Relaxed structures from a DFT study of these cases:
- a 2-atom Rh cluster on TiN(111), with a full layer of O in the places of the next N, and H on one O in three
- a single Rh adatom on TiN(111), with a full layer of O in the places of the next N, and H on one O in three
- a 3-atom Rh cluster on TiN(111), with a full layer of O in the places of the next N, and H on one O in three
- a 4-atom Rh cluster on TiN(111), with a full layer of O in the places of the next N, and H on one O in three
- a 5-atom Rh cluster on TiN(111), with a full layer of O in the places of the next N, and H on one O in three
- a 6-atom Rh cluster on TiN(111), with a full layer of O in the places of the next N, and H on one O in three

They can include metastable forms and reference structures, such as a clean host or a free molecule. Learned potentials proposed many of the starting structures, and made any amorphous part.

A slab (H4N36O24RhTi48, net moment 0.9 μB), relaxed in r2SCAN+rVV10 with the first 48 atoms held:
113
Lattice="10.3475 0 0 -5.1737 8.9612 0 0 0 28.8" pbc="T T F"
O 4.307 1.491 2
O 9.481 1.491 2
O 1.72 2.984 2
O 6.894 2.984 2
O -0.866 4.478 2
O 4.307 4.478 2
O 1.72 5.971 2
O 6.894 5.971 2
O -0.866 7.465 2
O 4.307 7.465 2
O -3.454 8.958 2
O 1.72 8.958 2
Ti 0.858 1.491 2.95
Ti 6.032 1.491 2.95
Ti 3.445 2.984 2.95
Ti 8.618 2.984 2.95
Ti 0.858 4.478 2.95
Ti 6.032 4.478 2.95
Ti -1.729 5.971 2.95
Ti 3.445 5.971 2.95
Ti 0.858 7.465 2.95
Ti 6.031 7.465 2.95
Ti -1.729 8.958 2.95
Ti 3.445 8.958 2.95
N 2.583 1.491 4.17
N 7.756 1.491 4.17
N -0.004 2.984 4.17
N 5.17 2.984 4.17
N 2.583 4.478 4.17
N 7.756 4.478 4.17
N -0.004 5.971 4.17
N 5.17 5.971 4.17
N -2.591 7.465 4.17
N 2.583 7.465 4.17
N -0.004 8.958 4.17
N 5.17 8.958 4.17
Ti 4.307 1.491 5.389
Ti 9.481 1.491 5.389
Ti 1.72 2.984 5.389
Ti 6.894 2.984 5.389
Ti -0.866 4.478 5.389
Ti 4.307 4.478 5.389
Ti 1.72 5.971 5.389
Ti 6.894 5.971 5.389
Ti -0.866 7.465 5.389
Ti 4.307 7.465 5.389
Ti -3.454 8.958 5.389
Ti 1.72 8.958 5.389
N 0.856 1.493 6.614
N 6.029 1.493 6.612
N 3.446 2.986 6.614
N 8.622 2.983 6.613
N 0.857 4.476 6.618
N 6.029 4.475 6.61
N -1.728 5.973 6.614
N 3.443 5.973 6.615
N 0.86 7.463 6.616
N 6.036 7.463 6.612
N -1.73 8.955 6.61
N 3.443 8.955 6.612
Ti 2.584 1.487 7.825
Ti 7.754 1.49 7.834
Ti -0.007 2.979 7.849
Ti 2.581 4.479 7.843
Ti 7.753 4.477 7.825
Ti -0.002 5.971 7.843
Ti 5.169 5.969 7.838
Ti -0.006 8.957 7.838
Ti 5.17 8.956 7.834
Ti 5.168 2.987 7.853
Ti -2.588 7.465 7.853
Ti 2.58 7.46 7.858
N -0.862 1.499 9.065
N 4.312 1.501 9.062
N 1.705 2.993 9.079
N 6.883 2.982 9.064
N -0.851 4.469 9.079
N 4.315 4.466 9.066
N -3.447 5.98 9.062
N 1.719 5.97 9.088
N -0.881 7.466 9.066
N 4.297 7.469 9.061
N -3.449 8.948 9.064
N 1.729 8.951 9.061
Ti 3.479 0.068 10.245
Ti 6.071 1.416 10.249
Ti 3.385 2.966 10.244
Ti 6.077 4.543 10.245
Ti -1.715 5.91 10.244
Ti 3.506 5.913 10.232
Ti 0.777 7.489 10.232
Ti 5.947 7.461 10.249
Ti 8.661 0.07 10.253
Ti 0.902 1.418 10.252
Ti 8.534 2.986 10.252
Ti 0.893 4.538 10.298
O 5.162 0.006 11.271
O 2.581 1.488 11.274
O 7.751 1.489 11.263
O 2.682 4.444 11.34
O 7.755 4.475 11.274
O -0.083 6.04 11.34
O 5.181 5.969 11.271
O 5.171 8.953 11.263
O -0.042 2.918 11.357
O 5.184 2.976 11.378
O -2.605 7.473 11.378
O 2.598 7.49 11.361
H 5.183 2.979 12.34
H 0.092 3.152 12.301
H 2.547 7.404 12.325
H -2.603 7.474 12.34
Rh 1.24 5.139 12.685

A slab (H4N36O24RhTi48, net moment 0.9 μB), relaxed in r2SCAN+rVV10 with the first 48 atoms held:
113
Lattice="10.3475 0 0 -5.1737 8.9612 0 0 0 28.8" pbc="T T F"
O 4.307 1.491 2
O 9.481 1.491 2
O 1.72 2.984 2
O 6.894 2.984 2
O -0.866 4.478 2
O 4.307 4.478 2
O 1.72 5.971 2
O 6.894 5.971 2
O -0.866 7.465 2
O 4.307 7.465 2
O -3.454 8.958 2
O 1.72 8.958 2
Ti 0.858 1.491 2.95
Ti 6.032 1.491 2.95
Ti 3.445 2.984 2.95
Ti 8.618 2.984 2.95
Ti 0.858 4.478 2.95
Ti 6.032 4.478 2.95
Ti -1.729 5.971 2.95
Ti 3.445 5.971 2.95
Ti 0.858 7.465 2.95
Ti 6.031 7.465 2.95
Ti -1.729 8.958 2.95
Ti 3.445 8.958 2.95
N 2.583 1.491 4.17
N 7.756 1.491 4.17
N -0.004 2.984 4.17
N 5.17 2.984 4.17
N 2.583 4.478 4.17
N 7.756 4.478 4.17
N -0.004 5.971 4.17
N 5.17 5.971 4.17
N -2.591 7.465 4.17
N 2.583 7.465 4.17
N -0.004 8.958 4.17
N 5.17 8.958 4.17
Ti 4.307 1.491 5.389
Ti 9.481 1.491 5.389
Ti 1.72 2.984 5.389
Ti 6.894 2.984 5.389
Ti -0.866 4.478 5.389
Ti 4.307 4.478 5.389
Ti 1.72 5.971 5.389
Ti 6.894 5.971 5.389
Ti -0.866 7.465 5.389
Ti 4.307 7.465 5.389
Ti -3.454 8.958 5.389
Ti 1.72 8.958 5.389
N 0.854 1.493 6.611
N 6.029 1.492 6.613
N 3.448 2.983 6.613
N 8.62 2.986 6.614
N 0.856 4.475 6.609
N 6.031 4.476 6.617
N -1.731 5.972 6.615
N 3.446 5.973 6.614
N 0.862 7.463 6.611
N 6.033 7.463 6.615
N -1.731 8.955 6.612
N 3.444 8.955 6.609
Ti 2.581 1.488 7.831
Ti 7.758 1.486 7.824
Ti 5.167 2.979 7.849
Ti 2.578 4.477 7.824
Ti 7.753 4.479 7.843
Ti -0.004 5.968 7.837
Ti 5.172 5.969 7.843
Ti -0.005 8.955 7.831
Ti 5.166 8.957 7.837
Ti -0.006 2.987 7.853
Ti -2.594 7.46 7.859
Ti 2.586 7.465 7.853
N -0.862 1.501 9.061
N 4.312 1.499 9.063
N 1.708 2.983 9.062
N 6.879 2.995 9.08
N -0.858 4.466 9.065
N 4.324 4.47 9.08
N 1.727 5.98 9.061
N 6.893 5.969 9.09
N -0.877 7.469 9.061
N 4.293 7.466 9.065
N 1.725 8.947 9.062
N -3.444 8.951 9.061
Ti 8.654 0.069 10.247
Ti 0.898 1.416 10.246
Ti 6.077 1.417 10.246
Ti 3.358 2.987 10.246
Ti 8.56 2.966 10.242
Ti 0.903 4.544 10.247
Ti -1.667 5.913 10.231
Ti 3.458 5.911 10.242
Ti 0.774 7.463 10.246
Ti 5.951 7.489 10.231
Ti 3.489 0.073 10.255
Ti 6.069 4.541 10.306
O 10.335 0.007 11.27
O 2.579 1.491 11.262
O 7.755 1.488 11.273
O -2.49 4.444 11.34
O 2.581 4.475 11.273
O 0.008 5.969 11.27
O 5.09 6.042 11.341
O -0.002 8.955 11.262
O 5.133 2.92 11.353
O 0.011 2.976 11.376
O -2.574 7.494 11.356
O 2.568 7.474 11.376
H 0.011 2.975 12.338
H 5.232 3.092 12.308
H -2.636 7.388 12.318
H 2.567 7.473 12.338
Rh 6.421 5.153 12.684

A slab (H4N36O24RhTi48, net moment 0.9 μB), relaxed in r2SCAN+rVV10 with the first 48 atoms held:
113
Lattice="10.3475 0 0 -5.1737 8.9612 0 0 0 28.8" pbc="T T F"
O 4.307 1.491 2
O 9.481 1.491 2
O 1.72 2.984 2
O 6.894 2.984 2
O -0.866 4.478 2
O 4.307 4.478 2
O 1.72 5.971 2
O 6.894 5.971 2
O -0.866 7.465 2
O 4.307 7.465 2
O -3.454 8.958 2
O 1.72 8.958 2
Ti 0.858 1.491 2.95
Ti 6.032 1.491 2.95
Ti 3.445 2.984 2.95
Ti 8.618 2.984 2.95
Ti 0.858 4.478 2.95
Ti 6.032 4.478 2.95
Ti -1.729 5.971 2.95
Ti 3.445 5.971 2.95
Ti 0.858 7.465 2.95
Ti 6.031 7.465 2.95
Ti -1.729 8.958 2.95
Ti 3.445 8.958 2.95
N 2.583 1.491 4.17
N 7.756 1.491 4.17
N -0.004 2.984 4.17
N 5.17 2.984 4.17
N 2.583 4.478 4.17
N 7.756 4.478 4.17
N -0.004 5.971 4.17
N 5.17 5.971 4.17
N -2.591 7.465 4.17
N 2.583 7.465 4.17
N -0.004 8.958 4.17
N 5.17 8.958 4.17
Ti 4.307 1.491 5.389
Ti 9.481 1.491 5.389
Ti 1.72 2.984 5.389
Ti 6.894 2.984 5.389
Ti -0.866 4.478 5.389
Ti 4.307 4.478 5.389
Ti 1.72 5.971 5.389
Ti 6.894 5.971 5.389
Ti -0.866 7.465 5.389
Ti 4.307 7.465 5.389
Ti -3.454 8.958 5.389
Ti 1.72 8.958 5.389
N 3.447 0 6.611
N 0.857 1.488 6.611
N 6.032 1.494 6.611
N 3.448 2.986 6.611
N 8.617 2.984 6.611
N 0.854 4.472 6.61
N 6.032 4.481 6.61
N -1.729 5.975 6.61
N 3.443 5.969 6.609
N 0.857 7.464 6.61
N 6.034 7.468 6.612
N 3.441 8.952 6.61
Ti 2.58 1.498 7.818
Ti 7.763 1.486 7.831
Ti -0.011 2.975 7.824
Ti 5.172 2.99 7.835
Ti -2.586 4.48 7.82
Ti 2.572 4.478 7.83
Ti 0.001 5.965 7.83
Ti 5.163 5.981 7.82
Ti -2.587 7.473 7.831
Ti 2.578 7.454 7.83
Ti 0.003 8.958 7.821
Ti 5.157 8.96 7.834
N 6.893 0.001 9.066
N -0.856 1.509 9.059
N 4.303 1.484 9.068
N 1.723 2.98 9.066
N 6.882 2.983 9.057
N -0.869 4.481 9.063
N 4.313 4.465 9.058
N 1.731 5.989 9.055
N 6.891 5.962 9.066
N -0.879 7.462 9.056
N 4.31 7.464 9.068
N -3.452 8.956 9.058
Ti 8.649 0.052 10.229
Ti 0.888 1.44 10.23
Ti 8.546 2.984 10.234
Ti 0.897 4.545 10.222
Ti 3.479 5.907 10.236
Ti 0.789 7.46 10.235
Ti 6.043 1.48 10.32
Ti 3.448 2.986 10.327
Ti 6.039 4.481 10.316
Ti -1.729 5.971 10.324
Ti 6.025 7.443 10.302
Ti -1.712 8.958 10.311
O 7.759 1.487 11.248
O 5.173 2.981 11.236
O -2.587 4.483 11.246
O 2.575 4.469 11.242
O -0.01 5.963 11.245
O 5.168 5.967 11.244
O -2.594 7.467 11.231
O 0.003 8.959 11.245
O 2.611 1.49 11.281
O 5.147 8.923 11.281
O -0.027 3.024 11.414
O 2.579 7.46 11.374
H 2.585 7.468 12.338
H -0.033 3.237 12.369
Rh 0.938 1.244 12.843
H 1.653 0.216 13.731
H 1.567 2.168 13.922

A slab (H4N36O24RhTi48, net moment 0.9 μB), relaxed in RPBE with the first 48 atoms held:
113
Lattice="10.3475 0 0 -5.1737 8.9612 0 0 0 28.8" pbc="T T F"
O 4.307 1.491 2
O 9.481 1.491 2
O 1.72 2.984 2
O 6.894 2.984 2
O -0.866 4.478 2
O 4.307 4.478 2
O 1.72 5.971 2
O 6.894 5.971 2
O -0.866 7.465 2
O 4.307 7.465 2
O -3.454 8.958 2
O 1.72 8.958 2
Ti 0.858 1.491 2.95
Ti 6.032 1.491 2.95
Ti 3.445 2.984 2.95
Ti 8.619 2.984 2.95
Ti 0.858 4.478 2.95
Ti 6.032 4.478 2.95
Ti -1.729 5.971 2.95
Ti 3.445 5.971 2.95
Ti 0.858 7.465 2.95
Ti 6.031 7.465 2.95
Ti -1.729 8.958 2.95
Ti 3.445 8.958 2.95
N 2.583 1.491 4.17
N 7.756 1.491 4.17
N -0.004 2.984 4.17
N 5.17 2.984 4.17
N 2.583 4.478 4.17
N 7.756 4.478 4.17
N -0.004 5.971 4.17
N 5.17 5.971 4.17
N -2.591 7.465 4.17
N 2.583 7.465 4.17
N -0.004 8.958 4.17
N 5.17 8.958 4.17
Ti 4.307 1.491 5.389
Ti 9.481 1.491 5.389
Ti 1.72 2.984 5.389
Ti 6.894 2.984 5.389
Ti -0.866 4.478 5.389
Ti 4.307 4.478 5.389
Ti 1.72 5.971 5.389
Ti 6.894 5.971 5.389
Ti -0.866 7.465 5.389
Ti 4.307 7.465 5.389
Ti -3.454 8.958 5.389
Ti 1.72 8.958 5.389
N 0.856 1.493 6.646
N 6.028 1.493 6.645
N 3.446 2.986 6.647
N 8.622 2.984 6.646
N 0.857 4.476 6.648
N 6.03 4.475 6.642
N -1.728 5.973 6.647
N 3.442 5.972 6.647
N 0.86 7.463 6.647
N 6.035 7.463 6.645
N -1.73 8.955 6.642
N 3.443 8.955 6.644
Ti 2.585 1.486 7.88
Ti 7.755 1.49 7.886
Ti -0.006 2.981 7.902
Ti 5.167 2.987 7.903
Ti 2.58 4.479 7.897
Ti 7.752 4.477 7.88
Ti -0.002 5.97 7.898
Ti 5.167 5.967 7.891
Ti -2.587 7.464 7.903
Ti 2.58 7.461 7.905
Ti -0.007 8.954 7.891
Ti 5.17 8.957 7.886
N -0.863 1.497 9.138
N 4.31 1.504 9.137
N 6.883 2.983 9.137
N 4.316 4.465 9.14
N -3.443 5.98 9.137
N -0.882 7.466 9.14
N 4.297 7.468 9.134
N -3.449 8.948 9.137
N 1.728 8.951 9.134
N 1.706 2.993 9.151
N -0.852 4.469 9.151
N 1.72 5.971 9.157
Ti 3.478 0.071 10.341
Ti 0.9 1.421 10.341
Ti 6.07 1.419 10.338
Ti 3.38 2.977 10.341
Ti 8.537 2.986 10.341
Ti 6.079 4.543 10.341
Ti -1.703 5.911 10.341
Ti 3.501 5.913 10.323
Ti 0.779 7.484 10.323
Ti 5.951 7.462 10.338
Ti 8.661 0.069 10.351
Ti 0.892 4.538 10.389
O 5.163 0.007 11.39
O 2.58 1.488 11.396
O 7.75 1.488 11.384
O 7.755 4.474 11.395
O 5.181 5.971 11.39
O 5.171 8.951 11.384
O -0.044 2.915 11.482
O 5.184 2.978 11.512
O 2.667 4.46 11.474
O -0.062 6.035 11.474
O -2.604 7.474 11.512
O 2.594 7.484 11.49
H 0.108 3.177 12.43
H 5.191 2.974 12.481
H 2.529 7.371 12.457
H -2.611 7.478 12.48
Rh 1.211 5.089 12.898

A slab (H4N36O24RhTi48, net moment 0.4 μB), relaxed in PBEsol with the first 48 atoms held:
113
Lattice="10.3475 0 0 -5.1737 8.9612 0 0 0 28.8" pbc="T T F"
O 4.307 1.491 2
O 9.481 1.491 2
O 1.72 2.984 2
O 6.894 2.984 2
O -0.866 4.478 2
O 4.307 4.478 2
O 1.72 5.971 2
O 6.894 5.971 2
O -0.866 7.465 2
O 4.307 7.465 2
O -3.454 8.958 2
O 1.72 8.958 2
Ti 0.858 1.491 2.95
Ti 6.032 1.491 2.95
Ti 3.445 2.984 2.95
Ti 8.619 2.984 2.95
Ti 0.858 4.478 2.95
Ti 6.032 4.478 2.95
Ti -1.729 5.971 2.95
Ti 3.445 5.971 2.95
Ti 0.858 7.465 2.95
Ti 6.031 7.465 2.95
Ti -1.729 8.958 2.95
Ti 3.445 8.958 2.95
N 2.583 1.491 4.17
N 7.756 1.491 4.17
N -0.004 2.984 4.17
N 5.17 2.984 4.17
N 2.583 4.478 4.17
N 7.756 4.478 4.17
N -0.004 5.971 4.17
N 5.17 5.971 4.17
N -2.591 7.465 4.17
N 2.583 7.465 4.17
N -0.004 8.958 4.17
N 5.17 8.958 4.17
Ti 4.307 1.491 5.389
Ti 9.481 1.491 5.389
Ti 1.72 2.984 5.389
Ti 6.894 2.984 5.389
Ti -0.866 4.478 5.389
Ti 4.307 4.478 5.389
Ti 1.72 5.971 5.389
Ti 6.894 5.971 5.389
Ti -0.866 7.465 5.389
Ti 4.307 7.465 5.389
Ti -3.454 8.958 5.389
Ti 1.72 8.958 5.389
N 0.857 1.493 6.599
N 6.03 1.492 6.598
N 3.446 2.986 6.6
N 8.621 2.984 6.598
N 0.857 4.476 6.604
N 6.029 4.475 6.596
N -1.728 5.973 6.6
N 3.442 5.973 6.601
N 0.862 7.463 6.601
N 6.034 7.463 6.598
N -1.73 8.954 6.596
N 3.442 8.954 6.599
Ti 2.585 1.486 7.798
Ti 7.756 1.491 7.808
Ti -0.011 2.972 7.819
Ti 5.168 2.983 7.829
Ti 2.583 4.481 7.817
Ti 7.751 4.477 7.798
Ti -0.002 5.973 7.817
Ti 5.166 5.969 7.809
Ti -2.592 7.463 7.829
Ti 2.579 7.458 7.84
Ti -0.004 8.954 7.809
Ti 5.17 8.959 7.808
N -0.86 1.501 9.03
N 4.313 1.499 9.025
N 1.705 2.995 9.044
N 6.886 2.98 9.028
N -0.849 4.47 9.044
N 4.316 4.463 9.028
N -3.449 5.981 9.025
N -0.883 7.465 9.028
N 4.294 7.465 9.029
N -3.453 8.949 9.028
N 1.727 8.947 9.029
N 1.72 5.97 9.057
Ti 3.476 0.066 10.195
Ti 8.665 0.077 10.21
Ti 0.9 1.422 10.214
Ti 6.071 1.41 10.202
Ti 3.385 2.963 10.205
Ti 8.539 2.986 10.214
Ti 0.891 4.534 10.239
Ti 6.076 4.539 10.195
Ti -1.717 5.909 10.205
Ti 3.502 5.897 10.202
Ti 0.765 7.478 10.202
Ti 5.943 7.458 10.202
O 5.159 0.006 11.225
O 2.584 1.482 11.226
O 7.749 1.49 11.216
O 7.748 4.475 11.226
O 5.182 5.967 11.225
O 5.173 8.951 11.216
O -0.046 2.913 11.31
O 5.191 2.97 11.326
O 2.727 4.416 11.318
O -0.13 6.065 11.318
O -2.614 7.476 11.326
O 2.609 7.511 11.308
H 0.179 3.3 12.217
H 5.189 2.982 12.298
H 2.536 7.384 12.277
H -2.603 7.48 12.297
Rh 1.256 5.168 12.513

A slab (H4N36O24Rh2Ti48, net moment 3.8 μB), relaxed in r2SCAN+rVV10 with the first 48 atoms held:
114
Lattice="10.3475 0 0 -5.1737 8.9612 0 0 0 28.8" pbc="T T F"
O 4.307 1.491 2
O 9.481 1.491 2
O 1.72 2.984 2
O 6.894 2.984 2
O -0.866 4.478 2
O 4.307 4.478 2
O 1.72 5.971 2
O 6.894 5.971 2
O -0.866 7.465 2
O 4.307 7.465 2
O -3.454 8.958 2
O 1.72 8.958 2
Ti 0.858 1.491 2.95
Ti 6.032 1.491 2.95
Ti 3.445 2.984 2.95
Ti 8.618 2.984 2.95
Ti 0.858 4.478 2.95
Ti 6.032 4.478 2.95
Ti -1.729 5.971 2.95
Ti 3.445 5.971 2.95
Ti 0.858 7.465 2.95
Ti 6.031 7.465 2.95
Ti -1.729 8.958 2.95
Ti 3.445 8.958 2.95
N 2.583 1.491 4.17
N 7.756 1.491 4.17
N -0.004 2.984 4.17
N 5.17 2.984 4.17
N 2.583 4.478 4.17
N 7.756 4.478 4.17
N -0.004 5.971 4.17
N 5.17 5.971 4.17
N -2.591 7.465 4.17
N 2.583 7.465 4.17
N -0.004 8.958 4.17
N 5.17 8.958 4.17
Ti 4.307 1.491 5.389
Ti 9.481 1.491 5.389
Ti 1.72 2.984 5.389
Ti 6.894 2.984 5.389
Ti -0.866 4.478 5.389
Ti 4.307 4.478 5.389
Ti 1.72 5.971 5.389
Ti 6.894 5.971 5.389
Ti -0.866 7.465 5.389
Ti 4.307 7.465 5.389
Ti -3.454 8.958 5.389
Ti 1.72 8.958 5.389
N 0.858 1.494 6.615
N 6.03 1.493 6.613
N 3.447 2.984 6.615
N 8.622 2.985 6.613
N 0.857 4.474 6.615
N 6.03 4.475 6.613
N -1.73 5.974 6.613
N 3.444 5.973 6.614
N 0.861 7.464 6.613
N 6.035 7.466 6.614
N -1.73 8.957 6.614
N 3.443 8.955 6.613
Ti 10.341 0.001 7.839
Ti 2.582 1.492 7.842
Ti 7.758 1.493 7.832
Ti 2.58 4.477 7.841
Ti 7.756 4.479 7.831
Ti -0.004 5.972 7.836
Ti 5.174 5.97 7.838
Ti -2.589 7.465 7.849
Ti 2.583 7.465 7.849
Ti -0.002 8.958 7.839
Ti -0.007 2.983 7.852
Ti 5.172 2.984 7.855
N -0.854 1.495 9.064
N 4.306 1.504 9.066
N 1.714 2.983 9.081
N 6.882 2.987 9.06
N -0.857 4.472 9.061
N 4.309 4.466 9.069
N -3.45 5.984 9.064
N 1.725 5.979 9.072
N -0.877 7.467 9.066
N 4.296 7.463 9.064
N 1.726 8.942 9.064
N -3.449 8.954 9.073
Ti 8.659 0.049 10.238
Ti 6.05 1.428 10.224
Ti 8.567 2.978 10.204
Ti 6.052 4.54 10.247
Ti -1.692 5.921 10.232
Ti 3.49 0.065 10.253
Ti 0.897 1.43 10.279
Ti 3.378 2.986 10.284
Ti 0.895 4.538 10.269
Ti 3.488 5.905 10.251
Ti 0.777 7.457 10.257
Ti 5.953 7.471 10.25
O 2.586 1.485 11.271
O 7.75 1.472 11.303
O -2.59 4.494 11.309
O 2.583 4.485 11.268
O -0.011 5.966 11.275
O 5.173 5.978 11.264
O 0.003 8.956 11.271
O 5.166 8.956 11.269
O -0.012 2.989 11.377
O 5.188 2.993 11.373
O -2.592 7.47 11.386
O 2.584 7.462 11.388
H 5.476 2.893 12.322
H -0.29 3.062 12.324
H -2.6 7.495 12.349
H 2.606 7.432 12.352
Rh 7.349 1.84 13.335
Rh -2.302 4.022 13.337

A slab (H4N36O24Rh2Ti48, net moment 4 μB), relaxed in r2SCAN+rVV10 with the first 48 atoms held:
114
Lattice="10.3475 0 0 -5.1737 8.9612 0 0 0 28.8" pbc="T T F"
O 4.307 1.491 2
O 9.481 1.491 2
O 1.72 2.984 2
O 6.894 2.984 2
O -0.866 4.478 2
O 4.307 4.478 2
O 1.72 5.971 2
O 6.894 5.971 2
O -0.866 7.465 2
O 4.307 7.465 2
O -3.454 8.958 2
O 1.72 8.958 2
Ti 0.858 1.491 2.95
Ti 6.032 1.491 2.95
Ti 3.445 2.984 2.95
Ti 8.618 2.984 2.95
Ti 0.858 4.478 2.95
Ti 6.032 4.478 2.95
Ti -1.729 5.971 2.95
Ti 3.445 5.971 2.95
Ti 0.858 7.465 2.95
Ti 6.031 7.465 2.95
Ti -1.729 8.958 2.95
Ti 3.445 8.958 2.95
N 2.583 1.491 4.17
N 7.756 1.491 4.17
N -0.004 2.984 4.17
N 5.17 2.984 4.17
N 2.583 4.478 4.17
N 7.756 4.478 4.17
N -0.004 5.971 4.17
N 5.17 5.971 4.17
N -2.591 7.465 4.17
N 2.583 7.465 4.17
N -0.004 8.958 4.17
N 5.17 8.958 4.17
Ti 4.307 1.491 5.389
Ti 9.481 1.491 5.389
Ti 1.72 2.984 5.389
Ti 6.894 2.984 5.389
Ti -0.866 4.478 5.389
Ti 4.307 4.478 5.389
Ti 1.72 5.971 5.389
Ti 6.894 5.971 5.389
Ti -0.866 7.465 5.389
Ti 4.307 7.465 5.389
Ti -3.454 8.958 5.389
Ti 1.72 8.958 5.389
N 0.856 1.494 6.613
N 6.031 1.494 6.615
N 3.448 2.984 6.614
N 8.622 2.984 6.614
N 0.856 4.475 6.614
N 6.031 4.474 6.614
N -1.73 5.973 6.614
N 3.443 5.974 6.614
N 0.861 7.466 6.614
N 6.035 7.463 6.614
N -1.731 8.955 6.613
N 3.444 8.957 6.614
Ti 5.168 -0.001 7.839
Ti 2.582 1.491 7.834
Ti 7.755 1.492 7.841
Ti 2.583 4.476 7.834
Ti 7.755 4.476 7.84
Ti -0.001 5.972 7.84
Ti 5.168 5.969 7.838
Ti -2.59 7.465 7.848
Ti 2.583 7.464 7.849
Ti 5.173 8.959 7.838
Ti -0.001 2.984 7.856
Ti 5.167 2.984 7.853
N -0.865 1.503 9.068
N 4.318 1.495 9.063
N 1.707 2.984 9.063
N 6.885 2.985 9.08
N -0.866 4.465 9.068
N 4.318 4.473 9.063
N -3.449 5.978 9.072
N 1.725 5.985 9.066
N -0.877 7.463 9.065
N 4.297 7.468 9.064
N -3.449 8.945 9.066
N 1.725 8.951 9.072
Ti 3.486 0.046 10.235
Ti 0.878 1.427 10.241
Ti 3.395 2.985 10.203
Ti 0.879 4.541 10.236
Ti 3.486 5.922 10.236
Ti 8.662 0.065 10.251
Ti 6.07 1.427 10.269
Ti 8.546 2.984 10.279
Ti 6.07 4.541 10.269
Ti -1.685 5.903 10.252
Ti 0.778 7.47 10.255
Ti 5.952 7.459 10.253
O 2.584 1.476 11.306
O 7.757 1.485 11.27
O 2.583 4.494 11.306
O 7.757 4.483 11.27
O 0 5.976 11.268
O 5.166 5.972 11.271
O -0.009 8.959 11.273
O 5.173 8.952 11.267
O 0.007 2.982 11.375
O 5.155 2.985 11.384
O -2.592 7.459 11.387
O 2.584 7.469 11.388
H 0.234 3 12.332
H 4.958 2.976 12.339
H -2.592 7.42 12.35
H 2.599 7.503 12.351
Rh 2.545 1.849 13.365
Rh 2.401 4.132 13.361

A slab (H4N36O24Rh2Ti48, net moment 3.8 μB), relaxed in r2SCAN+rVV10 with the first 48 atoms held:
114
Lattice="10.3475 0 0 -5.1737 8.9612 0 0 0 28.8" pbc="T T F"
O 4.307 1.491 2
O 9.481 1.491 2
O 1.72 2.984 2
O 6.894 2.984 2
O -0.866 4.478 2
O 4.307 4.478 2
O 1.72 5.971 2
O 6.894 5.971 2
O -0.866 7.465 2
O 4.307 7.465 2
O -3.454 8.958 2
O 1.72 8.958 2
Ti 0.858 1.491 2.95
Ti 6.032 1.491 2.95
Ti 3.445 2.984 2.95
Ti 8.618 2.984 2.95
Ti 0.858 4.478 2.95
Ti 6.032 4.478 2.95
Ti -1.729 5.971 2.95
Ti 3.445 5.971 2.95
Ti 0.858 7.465 2.95
Ti 6.031 7.465 2.95
Ti -1.729 8.958 2.95
Ti 3.445 8.958 2.95
N 2.583 1.491 4.17
N 7.756 1.491 4.17
N -0.004 2.984 4.17
N 5.17 2.984 4.17
N 2.583 4.478 4.17
N 7.756 4.478 4.17
N -0.004 5.971 4.17
N 5.17 5.971 4.17
N -2.591 7.465 4.17
N 2.583 7.465 4.17
N -0.004 8.958 4.17
N 5.17 8.958 4.17
Ti 4.307 1.491 5.389
Ti 9.481 1.491 5.389
Ti 1.72 2.984 5.389
Ti 6.894 2.984 5.389
Ti -0.866 4.478 5.389
Ti 4.307 4.478 5.389
Ti 1.72 5.971 5.389
Ti 6.894 5.971 5.389
Ti -0.866 7.465 5.389
Ti 4.307 7.465 5.389
Ti -3.454 8.958 5.389
Ti 1.72 8.958 5.389
N 0.857 1.494 6.613
N 6.031 1.492 6.617
N 3.448 2.985 6.613
N 8.62 2.982 6.614
N 0.853 4.474 6.612
N 6.03 4.475 6.612
N -1.73 5.975 6.612
N 3.443 5.973 6.61
N -4.31 7.467 6.611
N 0.86 7.466 6.615
N -1.727 8.957 6.614
N 3.443 8.956 6.615
Ti 2.583 1.492 7.832
Ti 7.756 1.486 7.841
Ti 2.576 4.479 7.831
Ti 7.757 4.48 7.828
Ti -0.005 5.974 7.837
Ti 5.172 5.977 7.828
Ti 2.583 7.462 7.847
Ti 0 8.958 7.843
Ti 5.168 8.96 7.835
Ti -0.009 2.981 7.851
Ti 5.168 2.985 7.85
Ti -2.586 7.468 7.851
N -0.857 1.501 9.066
N 4.316 1.501 9.073
N 1.712 2.985 9.067
N 6.882 2.981 9.069
N -0.862 4.463 9.066
N 4.309 4.472 9.058
N -3.448 5.981 9.064
N 1.726 5.978 9.06
N -0.88 7.461 9.068
N 4.298 7.465 9.059
N -3.443 8.948 9.066
N 1.719 8.96 9.083
Ti 3.478 0.059 10.25
Ti 8.674 0.055 10.234
Ti 0.904 1.423 10.248
Ti 8.546 2.986 10.249
Ti 0.9 4.544 10.25
Ti 3.483 5.906 10.238
Ti 0.782 7.441 10.233
Ti 5.952 7.463 10.248
Ti 6.042 1.466 10.29
Ti 3.378 2.987 10.268
Ti 6.063 4.541 10.255
Ti -1.695 5.894 10.25
O 2.587 1.493 11.268
O 7.816 1.488 11.319
O 5.137 3.059 11.339
O 2.579 4.486 11.261
O 7.748 4.474 11.269
O -0.009 5.961 11.266
O 5.166 5.979 11.258
O -0.031 8.897 11.325
O -5.169 8.956 11.265
O 0.001 2.985 11.379
O -2.597 7.459 11.38
O 2.589 7.459 11.39
H -0.006 2.978 12.343
H -2.599 7.457 12.343
H 5.271 3.005 12.389
H 2.65 7.394 12.351
Rh 6.384 0.862 12.844
Rh 5.828 2.589 14.283
